Relaxed surfaces of Nb3Sn5Ru8Sr2K (P4/mmm)

Miller indices refer to the conventional cell with roughly a = 4.5 Å, c = 20.9 Å. A slab's termination, or an adsorbate's site, needn't be the most stable one. Unless it was free, the lattice is the bulk crystal's, which may come from another functional.

A (001) slab (1 K, 3 Nb, 8 Ru, 5 Sn and 2 Sr atoms), relaxed in r2SCAN with the first 10 atoms held:
19
Lattice="4.4817 0 0 0 4.4817 0 0 0 33.1321" pbc="T T F"
Ru 2.241 0 13.335
Ru 0 2.241 13.335
Nb 0 0 14.89
Sn 2.241 2.241 14.89
Ru 2.241 0 16.445
Ru 0 2.241 16.445
Sn 0 0 18.118
Nb 2.241 2.241 18.15
Ru 2.241 0 19.57
Ru 0 2.241 19.57
Sr 0 0 7.752
Sn 2.241 2.241 8.563
Ru 2.241 0 10.213
Ru 0 2.241 10.213
Nb 2.241 2.241 11.621
Sn 0 0 11.661
Sn 2.241 2.241 21.203
Sr 0 0 22.007
K 2.241 2.241 25.247

A (001) slab (2 K, 6 Nb, 16 Ru, 10 Sn and 4 Sr atoms), relaxed in r2SCAN:
38
Lattice="4.4817 0 0 0 8.9634 0 0 0 36.4838" pbc="T T F"
K 2.241 2.241 7.992
Sr 0 4.512 11.128
Sr 0 8.933 11.128
Sn 2.241 2.241 11.928
Sn 2.241 6.723 11.932
Ru 2.241 0.008 13.559
Ru 0 2.241 13.555
Ru 2.241 4.474 13.559
Ru 0 6.723 13.571
Sn 0 0 15.013
Nb 2.241 2.241 14.982
Sn 0 4.481 15.013
Nb 2.241 6.723 14.985
Ru 0 2.241 16.682
Ru 2.241 4.483 16.685
Ru 0 6.723 16.69
Ru 2.241 8.962 16.685
Nb 0 0 18.242
Sn 2.241 2.241 18.239
Nb 0 4.482 18.242
Sn 2.241 6.723 18.244
Ru 2.241 0.002 19.798
Ru 0 2.241 19.794
Ru 2.241 4.48 19.798
Ru 0 6.723 19.802
Sn 0 0 21.471
Nb 2.241 2.241 21.499
Sn 0 4.482 21.471
Nb 2.241 6.723 21.502
Ru 0 2.241 22.913
Ru 2.241 4.49 22.925
Ru 0 6.723 22.929
Ru 2.241 8.955 22.925
Sn 2.241 2.241 24.552
Sn 2.241 6.723 24.556
Sr 0 0.031 25.355
Sr 0 4.451 25.355
K 2.241 6.723 28.492

A (100) slab (3 K, 9 Nb, 24 Ru, 15 Sn and 6 Sr atoms), relaxed in r2SCAN with the first 19 atoms held:
57
Lattice="4.4817 0 0 0 20.9238 0 0 0 26.7642" pbc="T T F"
Nb 0 0 12.262
Ru 2.241 1.555 12.262
Sn 0 3.228 12.262
Ru 2.241 4.68 12.262
Sr 0 7.11 12.262
Sr 0 13.814 12.262
Ru 2.241 16.244 12.262
Sn 0 17.696 12.262
Ru 2.241 19.368 12.262
Sn 2.241 0 14.503
Ru 0 1.555 14.503
Nb 2.241 3.26 14.503
Ru 0 4.68 14.503
Sn 2.241 6.32 14.503
K 2.241 10.462 14.503
Sn 2.241 14.604 14.503
Ru 0 16.244 14.503
Nb 2.241 17.664 14.503
Ru 0 19.368 14.503
Sr 0 6.387 7.351
Sr 0 14.537 7.351
Sn 0 2.999 7.468
Sn 0 17.925 7.468
Nb 0 0 7.881
Ru 2.241 1.54 7.939
Ru 2.241 4.384 7.906
Ru 2.241 16.539 7.906
Ru 2.241 19.383 7.939
K 2.241 10.462 9.592
Sn 2.241 6.258 9.91
Sn 2.241 14.666 9.91
Ru 0 1.536 10.033
Nb 2.241 3.198 10.003
Ru 0 4.621 9.958
Ru 0 16.303 9.958
Nb 2.241 17.726 10.003
Ru 0 19.388 10.033
Sn 2.241 0 10.072
Sn 0 3.187 16.684
Sn 0 17.737 16.684
Nb 0 0 16.787
Ru 2.241 1.54 16.756
Ru 2.241 4.615 16.785
Ru 2.241 16.309 16.785
Ru 2.241 19.384 16.756
Sr 0 6.985 16.934
Sr 0 13.939 16.934
Ru 0 1.499 18.805
Ru 0 19.425 18.805
Nb 2.241 3.04 18.94
Ru 0 4.53 18.912
Ru 0 16.394 18.912
Nb 2.241 17.883 18.94
Sn 2.241 0 19.306
Sn 2.241 5.909 19.341
Sn 2.241 15.015 19.341
K 2.241 10.462 19.55

A (101) slab (3 K, 9 Nb, 24 Ru, 15 Sn and 6 Sr atoms), relaxed in r2SCAN with the first 25 atoms held:
57
Lattice="4.4817 0 0 0 21.3984 0 0 0 29.3286" pbc="T T F"
Nb 2.241 1.78 12.143
Sr 0 12.569 12.162
Ru 0 3.168 12.441
Ru 2.241 14.945 12.671
Sn 2.241 4.772 12.784
Sn 0 16.364 12.975
Ru 2.241 18 13.326
K 2.241 8.822 13.651
Nb 0 19.521 13.651
Ru 2.241 21.042 13.977
Sn 0 1.279 14.328
Sn 2.241 12.872 14.519
Ru 2.241 2.699 14.632
Ru 0 14.475 14.862
Sr 0 5.075 15.141
Nb 2.241 15.864 15.16
Ru 0 17.531 15.517
Sn 2.241 19.052 15.843
Ru 0 20.573 16.168
Nb 2.241 0.841 16.525
Sr 0 11.63 16.545
Ru 0 2.23 16.823
Ru 2.241 14.006 17.054
Sn 2.241 3.833 17.166
Sn 0 15.426 17.358
Sr 0 14.379 7.484
Sn 0 17.647 8.343
Ru 2.241 16.194 8.478
K 2.241 10.276 8.971
Ru 2.241 18.97 9.112
Nb 0 20.495 9.38
Sn 0 2.135 9.655
Ru 2.241 0.589 9.768
Sn 2.241 13.929 10.032
Sr 0 5.54 10.339
Ru 2.241 3.397 10.389
Ru 0 15.514 10.428
Nb 2.241 16.896 10.776
Ru 0 18.512 11.156
Sn 2.241 20.011 11.516
Ru 0 0.121 11.804
Ru 2.241 17.029 17.72
Nb 0 18.527 18.068
Ru 2.241 20.042 18.365
K 2.241 8.211 18.542
Sn 0 0.276 18.638
Ru 2.241 1.646 19.042
Sn 2.241 12.14 19.193
Ru 0 13.578 19.157
Nb 2.241 15.043 19.523
Sr 0 3.837 19.718
Ru 0 16.606 19.737
Ru 0 19.533 20.353
Sn 2.241 17.952 20.534
Nb 2.241 20.99 20.8
Ru 0 1.054 21.113
Sn 2.241 2.253 21.859

A (101) slab (5 K, 15 Nb, 40 Ru, 25 Sn and 10 Sr atoms), relaxed in r2SCAN with the first 25 atoms held:
95
Lattice="4.4817 0 0 0 21.3984 0 0 0 38.0932" pbc="T T F"
Nb 2.241 0.841 16.525
Sr 0 11.63 16.545
Ru 0 2.23 16.823
Ru 2.241 14.006 17.054
Sn 2.241 3.833 17.166
Sn 0 15.426 17.358
Ru 2.241 17.062 17.708
K 2.241 7.883 18.034
Nb 0 18.582 18.034
Ru 2.241 20.103 18.36
Sn 0 0.341 18.71
Sn 2.241 11.933 18.901
Ru 2.241 1.76 19.014
Ru 0 13.537 19.245
Sr 0 4.137 19.523
Nb 2.241 14.925 19.542
Ru 0 16.592 19.899
Sn 2.241 18.113 20.225
Ru 0 19.634 20.551
Sr 0 10.691 20.927
Nb 2.241 21.301 20.908
Ru 0 1.291 21.205
Ru 2.241 13.067 21.436
Sn 2.241 2.895 21.549
Sn 0 14.487 21.74
Sr 0 14.433 7.428
Sn 0 17.673 8.333
Ru 2.241 16.232 8.46
K 2.241 10.352 8.811
Ru 2.241 18.97 9.14
Nb 0 20.478 9.402
Sn 0 2.085 9.605
Ru 2.241 0.556 9.786
Sn 2.241 13.963 9.965
Sr 0 5.466 10.181
Ru 2.241 3.335 10.322
Ru 0 15.54 10.403
Nb 2.241 16.909 10.777
Ru 0 18.512 11.185
Sn 2.241 19.998 11.566
Ru 0 0.102 11.832
Nb 2.241 1.745 12.13
Sr 0 12.679 12.067
Ru 0 3.134 12.365
Sn 2.241 4.762 12.645
Ru 2.241 14.942 12.64
Sn 0 16.368 12.96
K 2.241 8.653 13.132
Ru 2.241 17.992 13.393
Nb 0 19.527 13.685
Ru 2.241 21.041 14.056
Sn 0 1.3 14.329
Sn 2.241 12.891 14.491
Ru 2.241 2.731 14.635
Ru 0 14.47 14.844
Sr 0 5.036 15.066
Nb 2.241 15.872 15.148
Ru 0 17.515 15.533
Sn 2.241 19.047 15.869
Ru 0 20.579 16.193
Ru 2.241 16.121 22.069
Nb 0 17.648 22.396
K 2.241 6.945 22.661
Ru 2.241 19.178 22.73
Sn 0 20.818 23.094
Sn 2.241 10.983 23.334
Ru 2.241 0.834 23.437
Ru 0 12.578 23.605
Nb 2.241 13.998 23.911
Sr 0 3.177 23.993
Ru 0 15.649 24.209
Sn 2.241 17.163 24.576
Ru 0 18.704 24.865
Nb 2.241 20.31 25.285
Sr 0 9.853 25.518
Ru 0 0.337 25.618
Ru 2.241 12.18 25.869
Sn 0 13.585 26.041
Sn 2.241 1.857 26.066
Ru 2.241 15.174 26.449
Nb 0 16.658 26.801
Ru 2.241 18.159 27.101
Sn 0 19.772 27.398
K 2.241 6.491 27.599
Ru 2.241 21.11 27.846
Ru 0 11.791 27.942
Sn 2.241 10.345 28.092
Nb 2.241 13.223 28.298
Ru 0 14.769 28.455
Sr 0 1.932 28.568
Ru 0 17.646 29.091
Sn 2.241 16.087 29.288
Nb 2.241 19.089 29.586
Ru 0 20.539 29.89
Sn 2.241 0.331 30.67

A (102) slab (3 K, 9 Nb, 24 Ru, 15 Sn and 6 Sr atoms), relaxed in r2SCAN with the first 33 atoms held:
57
Lattice="4.4817 0 0 0 22.7629 0 0 0 31.1476" pbc="T T F"
Ru 0 16.921 12.027
Ru 2.241 0.772 12.423
K 2.241 6.969 12.64
Sn 2.241 18.351 12.64
Ru 2.241 13.167 12.857
Ru 0 19.781 13.252
Sr 0 3.006 13.38
Sn 0 14.501 13.428
Nb 2.241 21.347 13.923
Ru 2.241 16.039 14.087
Sn 2.241 10.777 14.27
Ru 0 22.653 14.482
Nb 0 17.469 14.699
Ru 0 12.284 14.916
Sn 2.241 1.398 15.128
Ru 2.241 18.898 15.312
Nb 2.241 13.59 15.476
Sr 0 9.168 16.019
Sn 0 20.436 15.971
Ru 0 15.157 16.147
Ru 2.241 21.771 16.542
K 2.241 5.205 16.759
Sn 2.241 16.586 16.759
Ru 2.241 11.402 16.976
Ru 0 18.016 17.372
Sr 0 1.241 17.499
Sn 0 12.736 17.548
Nb 2.241 19.583 18.043
Ru 2.241 14.274 18.207
Sn 2.241 9.012 18.39
Ru 0 20.888 18.602
Nb 0 15.704 18.819
Ru 0 10.519 19.036
Sr 0 13.699 7.646
Ru 2.241 15.287 8.949
Sn 0 16.726 9.094
Sn 2.241 12.767 10.012
Ru 2.241 17.845 10.11
Ru 0 14.189 10.74
Nb 0 19.3 10.697
Nb 2.241 15.463 11.362
Ru 2.241 20.699 11.39
Sn 0 22.29 11.631
Sr 0 11.11 11.838
Sn 2.241 22.323 19.337
Ru 2.241 17.088 19.425
Nb 2.241 11.893 19.568
Sn 0 18.625 20.02
Ru 0 13.441 20.093
Ru 2.241 19.862 20.692
K 2.241 3.174 20.87
Sn 2.241 14.579 21.125
Ru 0 16.171 21.263
Sr 0 21.861 21.835
Nb 2.241 17.5 22.009
Ru 0 18.873 22.601
Sn 2.241 19.883 23.592

A (201) slab (5 K, 15 Nb, 40 Ru, 25 Sn and 10 Sr atoms), relaxed in r2SCAN with the first 32 atoms held:
95
Lattice="4.4817 0 0 0 42.0869 0 0 0 26.3436" pbc="T T F"
Ru 2.241 4.176 11.264
Ru 0 25.22 11.264
Sn 2.241 26.851 11.438
Sr 0 6.592 11.522
K 2.241 30.969 11.879
Sr 0 13.258 12.236
Sn 2.241 35.087 12.32
Ru 2.241 15.674 12.495
Ru 0 36.718 12.495
Sn 0 17.118 12.65
Nb 2.241 38.13 12.646
Ru 2.241 18.781 12.828
Ru 0 39.825 12.828
Nb 0 20.328 12.993
Sn 2.241 41.371 12.993
Ru 0 0.831 13.159
Ru 2.241 21.874 13.159
Nb 2.241 2.526 13.34
Sn 0 23.537 13.337
Ru 0 3.938 13.492
Ru 2.241 24.981 13.492
Sn 2.241 5.568 13.666
Sr 0 27.397 13.75
K 2.241 9.687 14.107
Sn 2.241 13.805 14.548
Sr 0 34.063 14.464
Ru 0 15.435 14.723
Ru 2.241 36.479 14.723
Nb 2.241 16.848 14.874
Sn 0 37.923 14.878
Ru 0 18.543 15.056
Ru 2.241 39.586 15.056
Sr 0 14.539 7.427
Sn 2.241 36.164 7.491
Sn 0 17.889 7.909
Ru 0 37.436 8.102
Ru 2.241 16.464 8.202
Sn 2.241 41.974 8.228
Nb 2.241 38.924 8.265
Ru 2.241 19.289 8.534
Nb 0 20.832 8.642
Sn 0 23.881 8.6
Ru 0 40.416 8.56
Ru 0 1.312 8.893
Nb 2.241 2.874 8.936
Sn 2.241 5.788 8.938
Ru 2.241 22.358 8.873
Sr 0 27.275 8.917
Ru 0 4.36 9.155
K 2.241 10.102 9.199
Ru 2.241 25.216 9.206
Sr 0 34.811 9.785
Sn 2.241 14.386 9.987
Ru 0 15.994 10.214
Ru 2.241 37.068 10.226
Nb 2.241 17.41 10.414
Sn 0 38.47 10.487
Ru 0 19.054 10.61
Ru 2.241 40.119 10.59
Nb 0 41.653 10.733
Sn 2.241 20.58 10.82
Ru 2.241 1.098 10.928
Ru 0 22.116 10.947
Nb 2.241 23.779 11.115
Sn 0 2.722 11.174
Sn 2.241 20.067 15.169
Nb 0 41.102 15.261
Ru 2.241 0.554 15.397
Ru 0 21.599 15.378
Sn 0 2.196 15.5
Nb 2.241 23.241 15.571
Ru 2.241 3.601 15.758
Ru 0 24.659 15.773
Sn 2.241 26.267 16.001
Sr 0 5.905 16.141
Ru 2.241 15.423 16.784
K 2.241 30.514 16.774
Ru 0 36.296 16.874
Sr 0 13.308 17.045
Ru 2.241 18.285 17.118
Sn 2.241 34.876 17.062
Nb 2.241 37.8 17.062
Ru 0 39.367 17.118
Nb 0 19.814 17.35
Ru 0 0.271 17.429
Sn 0 16.758 17.387
Ru 2.241 21.36 17.452
Nb 2.241 1.787 17.73
Ru 2.241 24.186 17.784
Sn 2.241 40.805 17.76
Ru 0 3.267 17.869
Sn 0 22.759 18.076
Sn 2.241 4.589 18.445
Sr 0 26.108 18.562
K 2.241 8.119 19.324

A (201) slab (5 K, 15 Nb, 40 Ru, 25 Sn and 10 Sr atoms), relaxed in r2SCAN with the first 39 atoms held:
95
Lattice="4.4817 0 0 0 42.0869 0 0 0 28.1307" pbc="T T F"
K 2.241 30.969 11.879
Sr 0 13.258 12.236
Sn 2.241 35.087 12.32
Ru 2.241 15.674 12.495
Ru 0 36.718 12.495
Sn 0 17.118 12.65
Nb 2.241 38.13 12.646
Ru 2.241 18.781 12.828
Ru 0 39.825 12.828
Nb 0 20.328 12.993
Sn 2.241 41.371 12.993
Ru 0 0.831 13.159
Ru 2.241 21.874 13.159
Nb 2.241 2.526 13.34
Sn 0 23.537 13.337
Ru 0 3.938 13.492
Ru 2.241 24.981 13.492
Sn 2.241 5.568 13.666
Sr 0 27.397 13.75
K 2.241 9.687 14.107
Sn 2.241 13.805 14.548
Sr 0 34.063 14.464
Ru 0 15.435 14.723
Ru 2.241 36.479 14.723
Nb 2.241 16.848 14.874
Sn 0 37.923 14.878
Ru 0 18.543 15.056
Ru 2.241 39.586 15.056
Sn 2.241 20.089 15.221
Nb 0 41.132 15.221
Ru 2.241 0.592 15.387
Ru 0 21.635 15.387
Sn 0 2.255 15.565
Nb 2.241 23.33 15.569
Ru 2.241 3.699 15.72
Ru 0 24.742 15.72
Sn 2.241 26.373 15.894
Sr 0 6.115 15.979
K 2.241 30.491 16.336
Sr 0 14.538 7.399
Sn 0 17.874 7.904
Ru 2.241 16.449 8.192
Ru 2.241 19.269 8.532
Sn 0 23.833 8.55
Nb 0 20.807 8.638
Sr 0 27.217 8.812
Ru 2.241 22.329 8.861
Ru 2.241 25.163 9.134
K 2.241 10.633 9.322
Sr 0 35.21 9.763
Sn 2.241 14.372 9.981
Ru 0 15.988 10.206
Sn 0 38.609 10.168
Nb 2.241 17.398 10.407
Ru 2.241 37.163 10.478
Ru 0 19.042 10.615
Sn 0 2.597 10.825
Sn 2.241 20.567 10.817
Ru 2.241 40.037 10.752
Ru 0 22.096 10.943
Nb 0 41.604 10.864
Ru 2.241 1.067 11.084
Nb 2.241 23.755 11.088
Sr 0 6.072 11.16
Ru 0 25.17 11.199
Sn 2.241 26.812 11.327
Ru 2.241 3.937 11.434
Sr 0 12.863 16.902
Ru 0 36.323 16.879
Ru 2.241 15.245 16.998
Sn 0 16.675 17.049
Nb 2.241 37.848 17.05
Sn 2.241 34.911 17.055
Ru 0 39.414 17.104
Ru 2.241 18.305 17.292
Ru 0 0.324 17.425
Nb 0 19.828 17.486
Ru 2.241 21.361 17.624
Nb 2.241 1.872 17.706
Sn 0 23.008 17.731
Sn 2.241 40.862 17.746
Ru 0 3.392 17.859
Ru 2.241 24.411 17.986
Sn 2.241 4.746 18.331
Sr 0 26.66 18.429
K 2.241 8.582 19.113
Ru 0 15.099 19.121
Nb 2.241 16.578 19.306
Ru 0 18.12 19.334
Sn 2.241 13.697 19.414
Ru 0 21.08 19.658
Sn 2.241 19.539 20.005
Nb 2.241 22.572 19.953
Ru 0 24.058 20.109
Sn 2.241 25.328 20.726

A (203) slab (5 K, 15 Nb, 40 Ru, 25 Sn and 10 Sr atoms), relaxed in r2SCAN with the first 57 atoms held:
95
Lattice="4.4817 0 0 0 43.9544 0 0 0 30.3354" pbc="T T F"
Sr 0 11.781 12.047
Sn 2.241 19.235 12.088
Sr 0 26.69 12.13
Nb 0 41.213 12.088
Sn 2.241 34.51 12.289
Ru 0 20.716 12.564
Ru 2.241 42.693 12.564
Ru 2.241 14.094 12.79
Ru 0 36.071 12.79
Sn 0 0.332 13.076
Nb 2.241 22.339 13.086
K 2.241 7.904 13.155
Sn 0 15.477 13.234
Nb 2.241 37.424 13.225
Ru 2.241 1.714 13.52
Ru 0 23.691 13.52
Ru 2.241 17.069 13.746
Ru 0 39.046 13.746
Sn 2.241 25.253 14.022
Nb 0 18.55 14.222
Sr 0 33.072 14.18
Sn 2.241 40.527 14.222
Sr 0 4.028 14.263
Sn 2.241 11.847 14.422
Ru 2.241 20.031 14.698
Ru 0 42.008 14.698
Ru 0 13.409 14.924
Ru 2.241 35.386 14.924
Sn 0 21.623 15.209
Nb 2.241 43.631 15.219
K 2.241 29.196 15.289
Nb 2.241 14.761 15.358
Sn 0 36.768 15.368
Ru 0 1.029 15.653
Ru 2.241 23.006 15.653
Ru 0 16.384 15.879
Ru 2.241 38.361 15.879
Sn 2.241 2.59 16.155
Sr 0 10.41 16.314
Sn 2.241 17.865 16.355
Sr 0 25.319 16.397
Nb 0 39.842 16.355
Sn 2.241 33.139 16.555
Ru 0 19.345 16.831
Ru 2.241 41.322 16.831
Ru 2.241 12.723 17.057
Ru 0 34.701 17.057
Sn 0 42.915 17.343
K 2.241 6.533 17.422
Nb 2.241 20.968 17.352
Sn 0 14.106 17.501
Nb 2.241 36.053 17.492
Ru 2.241 0.343 17.787
Ru 0 22.32 17.787
Ru 2.241 15.698 18.013
Ru 0 37.676 18.013
Sn 2.241 23.882 18.289
Sr 0 14.066 7.553
K 2.241 10.014 8.563
Ru 2.241 15.767 8.736
Sn 0 17.228 8.739
Ru 2.241 18.468 9.612
Sr 0 35.198 9.793
Sn 2.241 13.364 10.068
Nb 0 19.972 10.051
Ru 0 14.882 10.607
Ru 2.241 21.411 10.596
Sn 0 22.993 10.706
K 2.241 31.008 10.868
Ru 2.241 36.938 10.908
Sn 0 38.423 10.896
Nb 2.241 16.229 11.09
Ru 2.241 24.189 11.539
Ru 0 17.791 11.618
Ru 2.241 39.707 11.74
Nb 0 17.135 18.516
Sr 0 2.382 18.718
Sn 2.241 38.962 18.777
Ru 0 40.573 18.759
Sn 2.241 10.673 19.014
Ru 2.241 18.614 18.965
Ru 0 12.1 19.117
Nb 2.241 41.98 19.338
Sn 0 20.208 19.401
Nb 2.241 13.531 19.613
Ru 0 43.427 19.846
Ru 2.241 21.533 19.949
Ru 0 15.056 19.984
Sn 2.241 0.585 20.668
Sr 0 23.655 20.805
Sn 2.241 16.316 20.913
Ru 0 17.906 20.894
Nb 2.241 19.31 21.48
Ru 0 20.733 21.943
Sn 2.241 21.855 22.795

A (112) slab (4 K, 12 Nb, 32 Ru, 20 Sn and 8 Sr atoms), relaxed in r2SCAN with the first 31 atoms held:
76
Lattice="6.3381 0 0 0 21.8627 0 0 0 27.6918" pbc="T T F"
Sn 0 1.252 11.909
Nb 3.169 1.282 11.918
Sr 3.169 12.302 11.944
Ru 1.585 18.077 12.038
Ru 4.754 18.077 12.038
Sn 0 13.058 12.173
Sn 3.169 4.211 12.805
Ru 1.585 21.054 12.94
Ru 4.754 21.054 12.94
Sr 0 4.967 13.034
Nb 0 15.987 13.061
Sn 3.169 16.017 13.07
Ru 1.585 2.182 13.846
Ru 4.754 2.182 13.846
K 3.169 8.175 14.006
Sn 0 19.107 14.006
Nb 3.169 19.107 14.006
Ru 1.585 14.168 14.165
Ru 4.754 14.168 14.165
Sn 3.169 0.333 14.941
Nb 0 0.364 14.951
Sr 0 11.383 14.977
Ru 1.585 17.159 15.071
Ru 4.754 17.159 15.071
Sn 3.169 12.139 15.206
Sn 0 3.293 15.838
Ru 1.585 20.136 15.973
Ru 4.754 20.136 15.973
Sr 3.169 4.049 16.067
Sn 0 15.098 16.103
Nb 3.169 15.068 16.093
K 3.172 10.768 7.41
Sn 0.004 20.943 7.78
Ru 5.016 3.694 7.929
Nb 3.185 20.882 8.148
Ru 1.672 16.269 8.275
Ru 4.669 16.271 8.275
Sn 3.092 2.115 8.726
Nb 6.305 2.095 8.836
Sr 0.001 13.643 8.769
Sn 3.171 14.133 9.041
Ru 1.614 19.103 9.039
Ru 4.745 19.112 9.049
Sn 0.04 5.054 9.745
Sr 3.199 5.604 9.655
Ru 1.608 0.099 9.932
Ru 4.756 0.125 9.911
Nb 3.172 17.009 9.984
Sn 0.002 17.03 10.091
K 0.011 9.024 10.447
Ru 4.734 3.064 10.748
Ru 1.569 3.055 10.774
Nb 0.01 20.037 10.922
Sn 3.174 20.02 11.028
Ru 1.576 15.089 11.106
Ru 4.765 15.091 11.106
Ru 1.578 1.243 16.909
Ru 4.749 1.274 16.861
Sn 3.157 18.1 17.059
Nb 6.321 18.189 17.11
Ru 1.559 13.248 17.248
Ru 4.773 13.244 17.251
K 6.336 7.449 17.57
Ru 1.515 16.148 18.034
Ru 4.785 16.123 18.025
Nb 3.211 21.138 17.993
Sn 6.251 21.303 18.043
Sn 0 11.308 18.316
Sr 3.169 10.888 18.489
Ru 1.505 19.23 18.753
Ru 4.791 19.214 18.78
Sn 3.212 2.175 18.891
Nb 6.335 14.367 19.001
Sr 0.042 2.674 19.228
Sn 3.151 14.327 19.254
Ru 1.835 0.059 19.685

A (113) slab (4 K, 12 Nb, 32 Ru, 20 Sn and 8 Sr atoms), relaxed in r2SCAN with the first 28 atoms held:
76
Lattice="6.3381 0 0 3.169 22.9824 0 0 0 28.0876" pbc="T T F"
Ru 4.754 15.667 11.958
Ru 7.923 15.667 11.958
Sn 3.169 20.678 12.494
Nb 6.338 20.707 12.507
K 6.338 5.592 12.601
Nb 3.169 13.46 12.695
Sn 6.338 13.489 12.708
Ru 4.754 18.499 13.245
Ru 7.923 18.499 13.245
Ru 4.754 11.511 13.55
Ru 7.923 11.511 13.55
Sn 3.169 0.51 13.773
Sr 3.169 8.643 13.988
Sn 3.169 16.428 14.044
Nb 6.338 16.428 14.044
Sr 6.338 1.23 14.1
Sn 6.338 9.363 14.314
Ru 4.754 21.344 14.537
Ru 7.923 21.344 14.537
Ru 4.754 14.356 14.843
Ru 7.923 14.356 14.843
Nb 3.169 19.396 15.392
Sn 6.338 19.367 15.379
K 3.169 4.281 15.486
Nb 6.338 12.149 15.58
Sn 3.169 12.178 15.594
Ru 4.754 17.188 16.13
Ru 7.923 17.188 16.13
Sr 3.169 11.842 8.041
Ru 4.855 14.463 7.967
Ru 7.821 14.463 7.967
Sn 3.169 19.13 8.102
Sn 6.338 12.246 8.452
Nb 6.338 19.049 8.474
Ru 4.778 17.146 9.125
Ru 7.899 17.146 9.125
Sn 6.338 22 9.425
K 3.169 7.317 9.508
Nb 3.169 21.958 9.637
Nb 6.338 14.936 9.794
Sn 3.169 14.943 9.864
Ru 4.736 19.869 10.371
Ru 7.94 19.869 10.371
Ru 4.736 12.883 10.618
Ru 7.941 12.883 10.618
Sn 6.338 1.71 10.707
Sr 3.169 2.249 10.799
Sr 6.338 10.083 11.063
Nb 3.169 17.764 11.114
Sn 6.338 17.756 11.21
Sn 3.169 10.733 11.365
Ru 4.738 22.605 11.58
Ru 7.938 22.605 11.58
Ru 1.605 10.189 16.483
Ru 4.734 10.189 16.483
Sn 3.169 22.136 16.706
Sn 6.338 15.033 16.94
Nb 3.169 15.1 17.015
Sr 6.338 22.821 17.013
Sr 6.338 7.599 17.285
Sn 3.169 8.132 17.289
Ru 4.752 20.024 17.45
Ru 7.924 20.024 17.45
Ru 4.7 12.965 17.65
Ru 7.977 12.965 17.65
Sn 3.169 18.018 18.22
Nb 6.338 17.905 18.296
Nb 3.169 11.08 18.365
K 6.338 2.59 18.573
Sn 6.338 10.994 18.592
Ru 4.701 15.886 18.798
Ru 7.976 15.886 18.798
Sn 6.338 20.695 19.616
Sr 3.169 21.115 20.005
Ru 4.86 18.526 20.12
Ru 7.816 18.526 20.12

A (112) slab (4 K, 12 Nb, 32 Ru, 20 Sn and 8 Sr atoms), relaxed in r2SCAN with the first 27 atoms held:
76
Lattice="6.3381 0 0 0 21.8627 0 0 0 26.9156" pbc="T T F"
Sn 3.169 4.211 11.709
Ru 1.585 21.054 11.844
Ru 4.754 21.054 11.844
Sr 0 4.967 11.938
Nb 0 15.987 11.965
Sn 3.169 16.017 11.974
Ru 1.585 2.182 12.75
Ru 4.754 2.182 12.75
K 3.169 8.175 12.91
Sn 0 19.107 12.91
Nb 3.169 19.107 12.91
Ru 1.585 14.168 13.07
Ru 4.754 14.168 13.07
Sn 3.169 0.333 13.846
Nb 0 0.364 13.855
Sr 0 11.383 13.882
Ru 1.585 17.159 13.976
Ru 4.754 17.159 13.976
Sn 3.169 12.139 14.111
Sn 0 3.293 14.742
Ru 1.585 20.136 14.877
Ru 4.754 20.136 14.877
Sr 3.169 4.049 14.971
Sn 0 15.098 15.007
Nb 3.169 15.068 14.998
Ru 1.585 1.264 15.783
Ru 4.754 1.264 15.783
Sn 3.169 1.991 7.654
Sr 0 13.564 7.718
Nb 0 2.015 7.916
Sn 3.169 14.224 8.006
Ru 1.519 18.918 8.189
Ru 4.819 18.918 8.189
Sr 3.169 5.401 8.382
Sn 0 5.032 8.608
Sn 0 16.862 8.828
Ru 1.504 0.209 8.908
Ru 4.834 0.209 8.908
Nb 3.169 17.115 8.94
K 0 8.864 9.291
Ru 1.557 3.082 9.675
Ru 4.781 3.082 9.675
Nb 0 20.02 9.847
Sn 3.169 20.116 9.841
Ru 1.598 15.109 10.011
Ru 4.74 15.109 10.011
Nb 3.169 1.239 10.763
Sr 3.169 12.322 10.786
Sn 0 1.235 10.878
Ru 1.606 18.039 10.948
Ru 4.732 18.039 10.948
Sn 0 13.096 11.031
Sn 3.169 18.2 15.89
Nb 0 18.183 15.994
Ru 1.603 13.281 16.126
Ru 4.735 13.281 16.126
K 0 7.239 16.401
Sn 0 21.208 16.815
Nb 3.169 21.219 16.923
Ru 1.588 16.28 17
Ru 4.75 16.28 17
Sr 3.169 10.613 17.115
Sn 0 11.2 17.126
Sn 3.169 2.231 17.863
Ru 1.599 19.144 17.875
Ru 4.739 19.144 17.875
Sr 0 2.712 18.134
Nb 0 14.187 18.115
Sn 3.169 14.346 18.132
Ru 1.673 0.098 18.635
Ru 4.665 0.098 18.635
Nb 3.169 17.426 18.782
Ru 1.495 12.512 18.9
Ru 4.844 12.512 18.9
Sn 0 17.288 19.132
K 3.169 5.615 19.488
